Relaxed structures: P42/mnm TaO2(101) on R-3 ZnSnF6(01-12)

1 cell of TaO2(101) on 1 of ZnSnF6(01-12), with [010] along [2-1-10]; the film is strained by +1.1% and −4.0% in the plane and +1.3% along its normal. The learned potential PET-MAD placed the film on the substrate, for up to three pairs of terminations. DFT then relaxed up to 6 Å on each side of the interface, with the rest of the substrate held and the rest of the film rigid, and the same atoms of each slab alone.

The interface (30 F, 20 O, 5 Sn, 10 Ta and 5 Zn atoms), relaxed in r2SCAN+rVV10:
70
Lattice="5 0 0 0 5.4848 0 0 0 44.8" pbc="T T F"
F 3.209 4.758 6.819
F 0.847 0.159 8.127
F 1.49 2.898 8.07
Sn 2.477 4.571 8.562
Zn 0.012 1.805 8.763
F 4.037 3.456 9.144
F 3.369 0.788 9.156
F 1.826 4.374 10.435
F 0.788 1.616 10.578
F 3.407 2.421 11.816
F 4.126 5.192 11.811
Sn 0 1.39 12.367
Zn 2.5 4.132 12.367
F 1.609 0.372 12.909
F 0.87 3.082 12.914
F 4.261 1.165 14.19
F 3.239 3.894 14.227
F 1.63 1.977 15.502
F 0.891 4.687 15.508
Zn 0 0.927 16.049
Sn 2.5 3.669 16.049
F 4.109 2.651 16.591
F 3.37 5.361 16.596
F 0.739 0.689 17.909
F 1.761 3.444 17.872
F 3.391 1.481 19.189
F 4.13 4.256 19.184
Sn 4.999 0.463 19.712
Zn 2.533 3.185 19.777
F 0.866 2.154 20.239
F 1.589 4.918 20.297
F 4.2 0.312 21.496
F 3.081 3.004 21.723
Zn 3.944 1.607 23.096
F 0.778 2.096 23.091
Sn 1.756 4.104 23.236
F 3.376 0.012 23.957
F 3.054 2.884 24.301
F 1.07 0.766 25.657
F 0.469 3.535 25.664
O 3.474 1.705 26.845
O 3.044 4.462 26.836
Ta 1.994 0.44 27.238
Ta 4.498 3.178 27.23
O 1.049 2.235 28.072
O 0.457 4.975 28.079
O 2.883 0.501 29.135
O 3.625 3.242 29.12
Ta 2.075 2.306 29.922
Ta 4.43 5.043 29.915
O 0.55 1.132 30.495
O 0.953 3.876 30.507
O 2.95 1.902 31.759
O 3.567 4.646 31.767
Ta 4.509 0.866 32.288
Ta 2.009 3.614 32.294
O 0.394 2.558 33.041
O 1.12 5.303 33.039
O 3.6 0.862 34.082
O 2.914 3.607 34.091
Ta 4.398 2.631 34.937
Ta 2.122 5.381 34.935
O 0.962 1.504 35.386
O 0.553 4.249 35.387
O 3.03 5.17 36.834
O 3.503 2.429 36.855
Ta 1.844 1.304 37.183
Ta 4.691 4.042 37.186
O 0.549 0.222 37.968
O 0.996 2.97 37.967

The strained slab of P42/mnm TaO2(101) alone (20 O and 10 Ta atoms), relaxed in r2SCAN+rVV10:
30
Lattice="5 0 0 0 5.4848 0 0 0 25.6" pbc="T T F"
O 3.434 1.782 7.035
O 3.05 4.524 7.038
Ta 2.189 0.662 7.888
Ta 4.289 3.401 7.889
O 0.922 2.222 8.209
O 0.559 4.961 8.211
O 3.045 0.507 9.672
O 3.445 3.253 9.677
Ta 1.883 2.099 10.124
Ta 4.607 4.844 10.132
O 0.441 1.127 11.014
O 1.051 3.866 11.016
O 2.915 1.979 12.076
O 3.568 4.717 12.076
Ta 4.494 0.845 12.725
Ta 1.994 3.593 12.731
O 0.379 2.537 13.479
O 1.105 5.283 13.477
O 3.585 0.841 14.52
O 2.899 3.586 14.528
Ta 4.383 2.61 15.375
Ta 2.106 5.36 15.373
O 0.947 1.483 15.824
O 0.538 4.228 15.825
O 3.488 2.409 17.293
O 3.015 5.149 17.272
Ta 1.829 1.283 17.621
Ta 4.676 4.021 17.624
O 0.533 0.201 18.406
O 0.981 2.949 18.405
